Relaxed surfaces of Fe3Ir13 (Amm2)

Miller indices refer to the conventional cell with roughly a = 7.7 Å, b = 7.7 Å, c = 7.7 Å. A slab's termination, or an adsorbate's site, needn't be the most stable one. Unless it was free, the lattice is the bulk crystal's, which may come from another functional.

A (111) slab (18 Fe and 78 Ir atoms), relaxed in r2SCAN with the first 32 atoms held:
96
Lattice="10.7647 0 0 5.3218 9.3772 0 0 0 25.3782" pbc="T T F"
Ir 2.721 1.597 11.585
Ir 5.428 1.585 11.567
Fe 8.104 1.624 11.603
Ir 10.779 1.577 11.579
Ir 4.039 3.925 11.589
Ir 6.749 3.922 11.578
Fe 12.136 3.903 11.57
Ir 9.458 3.959 11.568
Ir 5.382 6.286 11.585
Ir 8.089 6.274 11.567
Fe 10.765 6.312 11.603
Ir 13.44 6.265 11.579
Ir 6.7 8.614 11.589
Ir 9.41 8.611 11.578
Ir 12.119 8.648 11.568
Fe 14.797 8.592 11.57
Ir 2.744 0.027 13.79
Ir 5.443 0.033 13.775
Ir 8.141 0.046 13.764
Ir 0.061 0.057 13.791
Ir 1.404 2.396 13.771
Fe 4.072 2.371 13.757
Ir 6.75 2.388 13.811
Ir 9.459 2.384 13.773
Ir 2.721 4.746 13.791
Ir 5.405 4.716 13.79
Ir 8.104 4.722 13.775
Ir 10.802 4.734 13.764
Ir 4.065 7.084 13.771
Fe 6.733 7.059 13.757
Ir 9.411 7.076 13.811
Ir 12.12 7.073 13.773
Ir 5.417 0.011 7.23
Ir 8.065 0.001 7.216
Fe 10.733 0.031 7.233
Fe 4.065 2.312 7.201
Ir 6.734 2.307 7.232
Ir 12.082 2.339 7.233
Ir 9.391 2.375 7.228
Ir 5.322 4.687 7.22
Ir 8.078 4.7 7.23
Ir 10.726 4.69 7.216
Fe 13.394 4.72 7.233
Fe 6.725 7.001 7.201
Ir 9.395 6.995 7.232
Ir 14.743 7.027 7.233
Ir 12.052 7.063 7.228
Ir 7.982 9.376 7.22
Ir 4.065 0.803 9.346
Ir 6.726 5.492 9.346
Ir 1.351 0.777 9.368
Fe 6.725 0.779 9.358
Ir 9.416 0.782 9.411
Ir 2.708 3.132 9.357
Ir 5.382 3.141 9.375
Ir 8.059 3.097 9.408
Ir 10.77 3.15 9.378
Ir 4.012 5.465 9.368
Fe 9.386 5.467 9.358
Ir 12.077 5.47 9.411
Ir 5.369 7.821 9.357
Ir 8.043 7.83 9.375
Ir 10.72 7.786 9.408
Ir 13.431 7.839 9.378
Ir 1.434 0.82 15.984
Fe 6.822 0.813 15.979
Ir 9.483 0.83 15.998
Ir 4.152 0.893 15.96
Ir 2.753 3.185 15.975
Fe 5.455 3.211 15.996
Ir 8.117 3.173 15.99
Ir 10.83 3.214 15.998
Ir 4.095 5.508 15.984
Fe 9.483 5.501 15.979
Ir 12.144 5.519 15.998
Ir 6.813 5.582 15.96
Ir 5.414 7.874 15.975
Fe 8.116 7.9 15.996
Ir 10.777 7.862 15.99
Ir 13.49 7.903 15.998
Ir 2.782 1.596 18.12
Ir 8.113 1.647 18.122
Ir 10.871 1.626 18.119
Ir 5.478 1.65 18.114
Ir 6.79 3.949 18.118
Ir 4.119 3.973 18.122
Ir 9.48 4.011 18.117
Ir 5.443 6.285 18.12
Ir 8.139 6.339 18.114
Ir 10.773 6.336 18.122
Ir 13.532 6.314 18.119
Ir 9.451 8.638 18.118
Ir 6.78 8.661 18.122
Ir 12.141 8.699 18.117
Fe 12.175 3.972 18.152
Fe 14.836 8.661 18.152

A (111) slab (18 Fe and 78 Ir atoms), relaxed in r2SCAN with the first 32 atoms held:
96
Lattice="10.7647 0 0 5.3218 9.3772 0 0 0 25.3879" pbc="T T F"
Ir 1.355 0.785 11.583
Ir 4.065 0.796 11.581
Fe 6.733 0.771 11.567
Ir 9.411 0.788 11.621
Ir 2.698 3.135 11.574
Ir 5.382 3.146 11.601
Ir 8.066 3.116 11.6
Ir 10.765 3.122 11.584
Ir 4.016 5.473 11.583
Ir 6.726 5.485 11.581
Fe 9.394 5.46 11.567
Ir 12.072 5.477 11.621
Ir 5.359 7.823 11.574
Ir 8.043 7.835 11.601
Ir 10.727 7.805 11.6
Ir 13.426 7.811 11.584
Ir 2.721 1.597 13.802
Ir 5.428 1.585 13.784
Fe 8.104 1.624 13.821
Ir 10.779 1.577 13.797
Ir 4.039 3.925 13.807
Ir 6.749 3.922 13.795
Fe 12.136 3.903 13.788
Ir 9.458 3.959 13.785
Ir 5.382 6.286 13.802
Ir 8.089 6.274 13.784
Fe 10.765 6.312 13.821
Ir 13.44 6.265 13.797
Ir 6.7 8.614 13.807
Ir 9.41 8.611 13.795
Ir 12.119 8.648 13.785
Fe 14.797 8.592 13.788
Ir 5.344 1.54 7.238
Ir 8.056 1.563 7.242
Ir 6.664 3.898 7.23
Ir 9.367 3.873 7.241
Fe 12.055 3.869 7.206
Ir 8.005 6.229 7.238
Ir 10.716 6.252 7.242
Ir 9.325 8.587 7.23
Ir 12.028 8.561 7.241
Fe 14.716 8.558 7.206
Ir 2.692 1.533 7.261
Ir 10.721 1.503 7.268
Ir 3.973 3.868 7.291
Ir 5.353 6.222 7.261
Ir 13.382 6.191 7.268
Ir 6.634 8.556 7.291
Ir 5.375 0.011 9.399
Fe 10.762 0.033 9.421
Fe 4.027 2.312 9.387
Ir 6.699 2.315 9.407
Ir 9.418 2.311 9.383
Ir 1.366 2.382 9.379
Ir 5.324 4.675 9.392
Ir 8.036 4.7 9.399
Ir 10.762 4.675 9.386
Fe 13.423 4.721 9.421
Fe 6.688 7 9.387
Ir 9.36 7.004 9.407
Ir 12.079 6.999 9.383
Ir 4.027 7.071 9.379
Ir 7.985 9.364 9.392
Ir 13.423 9.363 9.386
Ir 0.055 0.035 16.003
Ir 2.743 0.011 16.007
Ir 5.447 0.039 15.999
Ir 8.138 0.059 15.971
Ir 1.415 2.4 15.977
Fe 4.069 2.364 15.963
Ir 6.735 2.382 16.026
Ir 9.454 2.381 15.983
Ir 2.715 4.724 16.003
Ir 5.404 4.7 16.007
Ir 8.108 4.727 15.999
Ir 10.799 4.748 15.971
Ir 4.076 7.088 15.977
Fe 6.73 7.052 15.963
Ir 9.396 7.07 16.026
Ir 12.115 7.069 15.983
Fe 6.837 0.793 18.144
Ir 4.136 0.866 18.117
Ir 2.791 3.165 18.132
Ir 8.156 3.181 18.146
Fe 9.498 5.482 18.144
Ir 6.797 5.555 18.117
Ir 5.452 7.853 18.132
Ir 10.817 7.869 18.146
Ir 1.433 0.829 18.152
Ir 9.495 0.842 18.168
Fe 5.432 3.223 18.187
Ir 10.84 3.163 18.168
Ir 4.094 5.518 18.152
Ir 12.156 5.53 18.168
Fe 8.093 7.912 18.187
Ir 13.501 7.851 18.168

A (011) slab (12 Fe and 52 Ir atoms), relaxed in r2SCAN with the first 32 atoms held:
64
Lattice="7.6545 0 0 0 10.7821 0 0 0 23.7718" pbc="T T F"
Ir 0 0.017 9.903
Ir 3.827 0.016 9.882
Ir 0 2.715 9.859
Ir 3.827 2.732 9.876
Ir 0 5.408 9.903
Ir 3.827 5.407 9.882
Ir 0 8.106 9.859
Ir 3.827 8.123 9.876
Ir 1.908 1.378 11.221
Ir 5.747 1.378 11.221
Fe 1.928 4.071 11.196
Fe 5.726 4.071 11.196
Ir 1.908 6.769 11.221
Ir 5.747 6.769 11.221
Fe 1.928 9.462 11.196
Fe 5.726 9.462 11.196
Fe 0 0.099 12.594
Ir 3.827 0.08 12.575
Ir 0 2.798 12.551
Ir 3.827 2.777 12.55
Fe 0 5.49 12.594
Ir 3.827 5.471 12.575
Ir 0 8.19 12.551
Ir 3.827 8.168 12.55
Ir 1.906 1.429 13.905
Ir 5.749 1.429 13.905
Ir 1.908 4.136 13.893
Ir 5.747 4.136 13.893
Ir 1.906 6.82 13.905
Ir 5.749 6.82 13.905
Ir 1.908 9.527 13.893
Ir 5.747 9.527 13.893
Ir 3.827 2.689 7.242
Ir 3.827 8.08 7.242
Ir 3.827 0.031 7.28
Ir 0 2.694 7.275
Fe 0 5.377 7.345
Ir 3.827 5.422 7.28
Ir 0 8.085 7.275
Fe 0 10.768 7.345
Ir 1.903 1.346 8.427
Ir 5.752 1.346 8.427
Ir 1.903 6.737 8.427
Ir 5.752 6.737 8.427
Ir 1.917 4.053 8.452
Ir 5.738 4.053 8.452
Ir 1.917 9.444 8.452
Ir 5.738 9.444 8.452
Ir 0 0.099 15.344
Ir 0 2.798 15.306
Ir 0 5.49 15.344
Ir 0 8.189 15.306
Ir 3.827 0.088 15.351
Ir 3.827 2.823 15.357
Ir 3.827 5.479 15.351
Ir 3.827 8.214 15.357
Fe 1.916 4.156 16.437
Fe 5.739 4.156 16.437
Fe 1.916 9.547 16.437
Fe 5.739 9.547 16.437
Ir 1.918 1.465 16.509
Ir 5.736 1.465 16.509
Ir 1.918 6.857 16.509
Ir 5.736 6.857 16.509

A (110) slab (12 Fe and 52 Ir atoms), relaxed in r2SCAN:
64
Lattice="7.6789 0 0 0 10.7647 0 0 0 25.1317" pbc="T T F"
Fe 1.904 6.734 7.34
Ir 1.88 9.475 7.342
Ir 1.9 1.346 7.363
Ir 1.905 4.012 7.363
Fe 0.026 0.036 8.57
Ir 0.035 2.713 8.563
Ir 3.789 2.697 8.628
Ir 3.782 5.333 8.578
Ir 0.055 5.361 8.558
Ir 0.014 8.09 8.562
Ir 3.779 8.08 8.568
Ir 3.791 10.739 8.591
Ir 5.744 6.7 9.735
Ir 5.767 1.306 9.761
Ir 5.741 4.017 9.775
Fe 5.73 9.362 9.81
Fe 1.889 4.046 9.922
Ir 1.902 6.69 9.886
Ir 1.893 9.426 9.892
Ir 1.927 1.376 9.971
Fe 3.88 2.662 11.248
Ir 7.64 2.657 11.239
Ir 3.83 5.345 11.232
Ir 3.869 8.033 11.229
Ir 7.666 8.04 11.231
Ir 7.648 10.725 11.213
Ir 7.632 5.37 11.256
Ir 3.822 10.739 11.261
Ir 5.73 1.311 12.533
Fe 5.718 6.695 12.521
Fe 1.878 1.288 12.611
Ir 1.909 3.976 12.567
Ir 5.749 4.006 12.565
Ir 1.891 6.672 12.598
Ir 1.904 9.377 12.565
Ir 5.744 9.37 12.567
Ir 3.793 2.613 13.875
Ir 7.67 2.637 13.9
Fe 0.041 5.321 13.884
Ir 3.801 5.326 13.893
Ir 3.809 8.023 13.918
Ir 7.661 8.009 13.871
Ir 0.03 10.714 13.903
Ir 3.827 10.707 13.9
Ir 5.742 1.292 15.245
Fe 5.729 3.937 15.21
Ir 5.767 6.607 15.16
Ir 5.732 9.322 15.239
Fe 1.89 9.385 15.322
Ir 1.905 1.283 15.397
Ir 1.901 3.966 15.356
Ir 1.928 6.677 15.371
Ir 7.628 5.286 16.504
Ir 7.63 8.008 16.54
Ir 3.894 2.622 16.574
Ir 7.622 2.65 16.554
Ir 3.874 5.27 16.568
Fe 3.865 7.946 16.562
Ir 3.854 10.658 16.57
Ir 7.618 10.668 16.563
Fe 5.743 1.248 17.791
Ir 5.745 3.971 17.769
Ir 5.739 6.636 17.769
Ir 5.72 9.273 17.79

A (101) slab (12 Fe and 52 Ir atoms, net moment 1.3 μB), relaxed in r2SCAN with the first 24 atoms held:
64
Lattice="7.5689 0 0 0 10.8423 0 0 0 25.1837" pbc="T T F"
Ir 1.876 1.363 11.225
Ir 5.693 1.363 11.225
Ir 1.874 4.071 11.236
Ir 5.695 4.071 11.236
Ir 1.909 6.793 11.234
Ir 5.66 6.793 11.234
Ir 1.926 9.481 11.247
Ir 5.643 9.481 11.247
Ir 0 0.002 12.58
Fe 3.784 0.032 12.581
Ir 0 2.7 12.603
Ir 3.784 2.704 12.599
Fe 0 5.432 12.561
Ir 3.784 5.434 12.591
Ir 0 8.142 12.582
Fe 3.784 8.102 12.622
Ir 1.911 1.352 13.947
Ir 5.658 1.352 13.947
Ir 1.876 4.073 13.944
Ir 5.693 4.073 13.944
Ir 1.909 9.486 13.936
Ir 5.66 9.486 13.936
Ir 1.859 6.762 13.958
Ir 5.71 6.762 13.958
Fe 3.784 5.504 7.349
Ir 3.784 8.162 7.342
Ir 3.784 10.8 7.326
Fe 3.784 2.591 7.353
Ir 1.939 4.07 8.531
Ir 5.63 4.07 8.531
Ir 1.903 9.505 8.545
Ir 5.666 9.505 8.545
Ir 1.88 1.368 8.575
Ir 5.689 1.368 8.575
Ir 1.924 6.814 8.561
Ir 5.645 6.814 8.561
Fe 0 2.757 9.765
Ir 0 5.445 9.777
Ir 0 8.141 9.826
Fe 0 10.806 9.801
Ir 3.784 2.723 9.866
Ir 3.784 5.424 9.896
Fe 3.784 8.135 9.867
Ir 3.784 10.834 9.919
Ir 0 2.752 15.297
Fe 0 5.425 15.315
Fe 0 8.174 15.28
Ir 0 10.813 15.307
Fe 3.784 2.71 15.369
Ir 3.784 5.444 15.351
Ir 3.784 8.124 15.359
Ir 3.784 10.801 15.409
Ir 1.869 1.353 16.615
Ir 5.7 1.353 16.615
Ir 1.889 4.047 16.611
Ir 5.68 4.047 16.611
Ir 1.826 6.773 16.61
Ir 5.742 6.773 16.61
Ir 1.849 9.454 16.624
Ir 5.719 9.454 16.624
Fe 0 0.023 17.843
Ir 0 2.747 17.85
Ir 0 5.422 17.84
Ir 0 8.094 17.842
